Relaxed structures: P-3m1 La2O2Se(01-11) on R-3 CaSnO3(01-12)

3 cells of La2O2Se(01-11) on 3 of CaSnO3(01-12), with [1-213] along [20-2-1]; the film is strained by +2.7% and −1.1% in the plane and −0.4% along its normal. The learned potential PET-MAD placed the film on the substrate, for up to three pairs of terminations. DFT then relaxed up to 6 Å on each side of the interface, with the rest of the substrate held and the rest of the film rigid, and the same atoms of each slab alone.

The interface (30 Ca, 36 La, 126 O, 18 Se and 30 Sn atoms), relaxed in r2SCAN+rVV10:
240
Lattice="5.5036 5.9958 0 -11.0071 5.9958 0 0 0 50.4" pbc="T T F"
O -4.886 4.533 6.535
O 0.618 4.533 6.535
O -4.886 10.529 6.535
Ca -2.899 3.558 6.815
Ca 2.605 3.558 6.815
O -9.319 7.412 6.81
O -3.816 7.412 6.81
O 1.688 7.412 6.81
Ca -2.899 9.554 6.815
Sn 0.044 0.306 7.185
Sn -5.46 6.302 7.185
Sn 0.044 6.302 7.185
O -1.162 1.908 7.61
O -6.665 7.904 7.61
O -1.162 7.904 7.61
O -7.204 5.287 7.868
O -1.701 5.287 7.868
O 3.803 5.287 7.868
Sn -8.279 6.898 8.567
Sn -2.775 6.898 8.567
Sn 2.728 6.898 8.567
Ca -5.545 3.626 8.682
Ca -0.041 3.626 8.682
Ca -5.545 9.621 8.682
O -10.053 5.937 8.997
O -4.55 5.937 8.997
O 0.954 5.937 8.997
O -3.399 2.862 9.117
O 2.104 2.862 9.117
O -3.399 8.858 9.117
O -7.576 6.974 10.505
O -2.072 6.974 10.505
O 3.431 6.975 10.505
O -6.46 3.858 10.785
O -0.956 3.858 10.785
O -6.46 9.854 10.785
Ca -0.021 0.103 10.988
Ca -5.524 6.099 10.988
Ca -0.021 6.099 10.988
Sn -2.754 2.901 11.066
Sn -8.258 8.897 11.066
Sn -2.754 8.897 11.066
O -3.876 4.468 11.763
O 1.628 4.468 11.763
O -3.876 10.464 11.763
O 1.124 1.834 11.938
O -4.38 7.83 11.938
O 1.124 7.83 11.938
Sn -5.504 3.411 12.625
Sn 0 3.411 12.625
Sn -5.504 9.407 12.625
Ca -8.255 6.196 12.758
Ca -2.752 6.196 12.758
Ca 2.752 6.196 12.758
O -1.79 2.445 12.916
O -7.294 8.441 12.916
O -1.79 8.441 12.916
O -6.17 5.351 13.175
O -0.666 5.351 13.175
O 4.838 5.351 13.175
O -4.838 3.477 14.567
O 0.666 3.477 14.567
O -4.837 9.473 14.567
O -9.217 6.383 14.826
O -3.713 6.383 14.826
O 1.79 6.383 14.826
Ca -2.752 2.633 14.985
Ca -8.255 8.628 14.985
Ca -2.752 8.628 14.985
Sn -5.504 5.417 15.118
Sn 0 5.417 15.118
Sn -5.504 11.413 15.118
O -1.124 0.999 15.805
O -6.628 6.994 15.805
O -1.124 6.994 15.805
O -7.131 4.36 15.98
O -1.628 4.36 15.98
O 3.876 4.36 15.98
Sn -8.255 5.937 16.667
Sn -2.752 5.937 16.667
Sn 2.752 5.937 16.667
Ca 0 2.726 16.8
Ca -5.504 8.721 16.8
Ca 0 8.721 16.8
O -4.542 4.971 16.958
O 0.962 4.971 16.958
O -4.542 10.967 16.958
O -3.418 1.881 17.217
O -8.921 7.877 17.217
O -3.418 7.877 17.217
O -7.589 6.003 18.609
O -2.086 6.003 18.609
O 3.418 6.003 18.609
O -0.962 2.913 18.868
O -6.465 8.909 18.868
O -0.962 8.909 18.868
Ca -5.504 5.158 19.026
Ca 0 5.158 19.026
Ca -5.504 11.154 19.026
Sn -2.752 1.947 19.16
Sn -8.255 7.943 19.16
Sn -2.752 7.943 19.16
O -3.876 3.524 19.846
O 1.628 3.524 19.846
O -3.876 9.52 19.846
O -9.883 6.886 20.022
O -4.379 6.886 20.022
O 1.124 6.886 20.022
Sn -0.017 2.441 20.677
Sn -5.503 8.456 20.699
Sn 0.021 8.486 20.737
Ca 2.76 5.238 20.801
Ca -8.259 5.261 20.83
Ca -2.741 5.265 20.866
O -1.815 1.489 20.992
O -7.291 7.495 21.012
O -1.75 7.486 20.958
O -0.691 4.347 21.218
O -6.171 10.395 21.231
O -6.208 4.388 21.363
O 0.604 2.412 22.606
O -4.791 8.562 22.624
O 0.651 8.59 22.75
O 1.79 5.263 22.808
O -9.221 5.415 22.899
O -3.755 5.549 22.875
Ca -2.632 7.894 22.968
Ca -2.79 1.643 23.081
Sn -0.022 4.374 23.148
Ca -8.258 7.67 23.103
Sn -5.554 10.46 23.17
Sn -5.477 4.556 23.323
O -1.018 6.086 23.62
O 4.282 5.98 23.863
O -1.73 3.481 24.046
O -6.634 6.114 24.045
O -7.13 9.349 24.04
O -1.554 9.511 24.283
Sn -2.624 5.272 24.636
Sn 2.629 4.847 24.667
Ca -0.008 1.664 24.763
Sn -8.356 5.052 24.776
Ca -5.219 7.8 24.832
O 0.894 3.817 24.933
Ca -0.041 7.709 24.892
O -4.68 10.097 25.017
O -3.033 7.201 25.096
O -4.388 4.412 25.228
O 1.943 6.699 25.173
O -8.971 6.875 25.44
O -0.995 1.008 26.827
O -8.355 4.68 26.833
O 0.369 8.468 27.149
Se -1.2 5.591 27.159
La -5.292 10.993 27.35
Se 2.845 3.918 27.385
La 2.095 6.906 27.501
La -1.908 8.67 27.52
La -4.16 4.543 27.705
La -7.652 6.75 27.731
Se -4.855 7.77 27.7
La -0.182 2.833 27.86
O -2.513 2.8 28.578
O -6.314 4.736 28.592
O -9.811 6.816 28.587
O -5.63 10.491 29.814
O 1.677 6.416 29.903
O -2.027 8.369 29.87
La 3.077 4.539 30.596
La -0.643 6.507 30.606
La -4.352 8.508 30.616
Se -3.57 5.411 30.722
Se -7.246 7.452 30.746
Se 0.132 3.441 30.755
La -2.825 2.361 30.91
La -6.5 4.343 30.882
La -10.129 6.339 30.907
O 0.337 8.389 31.647
O 4.034 6.413 31.659
O -3.322 10.402 31.658
O 2.816 4.092 32.997
O -0.853 6.09 32.997
O -4.522 8.089 32.997
La 0.484 4.144 33.758
La -3.186 6.143 33.758
La -6.854 8.141 33.758
Se -2.441 3.067 33.897
Se -6.11 5.065 33.897
Se -9.779 7.064 33.897
La 3.802 5.986 34.037
La 0.133 7.985 34.037
La -3.536 9.983 34.037
O 1.471 6.04 34.801
O -2.198 8.038 34.801
O -5.867 10.037 34.801
O 0.264 3.722 36.147
O -3.405 5.721 36.147
O -7.074 7.719 36.147
La 1.6 1.776 36.908
La -2.069 3.774 36.908
La -5.738 5.773 36.908
Se 4.179 6.694 37.047
Se 0.51 8.693 37.047
Se -3.159 10.691 37.047
La 1.25 5.616 37.187
La -2.419 7.615 37.187
La -6.088 9.614 37.187
O 2.588 3.672 37.951
O -1.082 5.67 37.951
O -4.751 7.669 37.951
O -2.289 3.353 39.298
O -5.958 5.351 39.298
O -9.627 7.35 39.298
La -0.947 1.424 39.999
La -4.616 3.423 39.999
La -8.285 5.421 39.999
Se 1.628 6.321 40.158
Se -2.041 8.32 40.158
Se -5.71 10.318 40.158
La 2.382 3.247 40.36
La -1.287 5.246 40.36
La -4.956 7.244 40.36
O 0.052 3.312 41.095
O -3.618 5.311 41.095
O -7.287 7.309 41.095
O -1.185 0.959 42.298
O -4.854 2.958 42.298
O -8.523 4.956 42.298
La 2.014 7.07 43.044
La -1.655 9.068 43.044
La -5.324 11.067 43.044
La -0.183 2.834 43.427
La -3.852 4.833 43.427
La -7.521 6.832 43.427
Se 2.778 4.005 43.483
Se -0.891 6.004 43.483
Se -4.56 8.002 43.483
O -2.503 2.92 43.915
O -6.173 4.919 43.915
O -9.842 6.918 43.915

The strained slab of P-3m1 La2O2Se(01-11) alone (36 La, 36 O and 18 Se atoms), relaxed in r2SCAN+rVV10:
90
Lattice="5.5036 5.9958 0 -11.0071 5.9958 0 0 0 30.24" pbc="T T F"
O -1.246 0.893 6.652
O -4.915 2.892 6.652
O -8.584 4.89 6.652
Se 2.649 3.807 7.094
Se -1.02 5.806 7.094
La 1.936 6.972 7.142
Se -4.689 7.804 7.094
La -1.733 8.97 7.142
La -5.402 10.969 7.142
La -0.256 2.749 7.514
La -3.925 4.748 7.514
La -7.594 6.747 7.514
O -2.566 2.86 8.268
O -6.235 4.859 8.268
O -9.904 6.857 8.268
O 1.695 6.486 9.478
O -1.974 8.485 9.478
O -5.643 10.483 9.478
La 3.035 4.55 10.213
La -0.634 6.549 10.213
La -4.303 8.547 10.213
Se 0.118 3.472 10.422
Se -3.551 5.47 10.422
Se -7.22 7.469 10.422
La -2.807 2.383 10.571
La -6.476 4.382 10.571
La -10.145 6.381 10.571
O 4.028 6.437 11.295
O 0.359 8.436 11.295
O -3.31 10.434 11.295
O 2.835 4.137 12.642
O -0.834 6.136 12.642
O -4.503 8.134 12.642
La 0.503 4.189 13.403
La -3.167 6.188 13.403
La -6.836 8.187 13.403
Se -2.422 3.112 13.542
Se -6.091 5.11 13.542
Se -9.76 7.109 13.542
La 3.821 6.031 13.682
La 0.152 8.03 13.682
La -3.517 10.028 13.682
O 1.49 6.085 14.446
O -2.179 8.084 14.446
O -5.848 10.082 14.446
O 0.283 3.768 15.792
O -3.387 5.766 15.792
O -7.056 7.765 15.792
La 1.619 1.821 16.553
La -2.05 3.82 16.553
La -5.719 5.818 16.553
Se -1.306 0.744 16.692
Se -4.975 2.742 16.692
Se -8.644 4.741 16.692
La 1.268 5.662 16.832
La -2.4 7.66 16.832
La -6.07 9.659 16.832
O 2.606 3.717 17.596
O -1.063 5.715 17.596
O -4.732 7.714 17.596
O -2.27 3.398 18.943
O -5.939 5.396 18.943
O -9.608 7.395 18.943
La -0.928 1.469 19.644
La -4.597 3.468 19.644
La -8.266 5.466 19.644
Se 1.647 6.366 19.803
Se -2.022 8.365 19.803
Se -5.691 10.364 19.803
La 2.401 3.292 20.005
La -1.268 5.291 20.005
La -4.937 7.289 20.005
O 0.07 3.357 20.74
O -3.599 5.356 20.74
O -7.268 7.355 20.74
O -1.166 1.005 21.943
O -4.835 3.003 21.943
O -8.504 5.002 21.943
La 2.033 7.115 22.689
La -1.636 9.114 22.689
La -5.305 11.112 22.689
La -0.164 2.88 23.072
Se 2.797 4.05 23.128
La -3.833 4.878 23.072
Se -0.872 6.049 23.128
La -7.502 6.877 23.072
Se -4.541 8.047 23.128
O -2.485 2.966 23.56
O -6.154 4.964 23.56
O -9.823 6.963 23.56
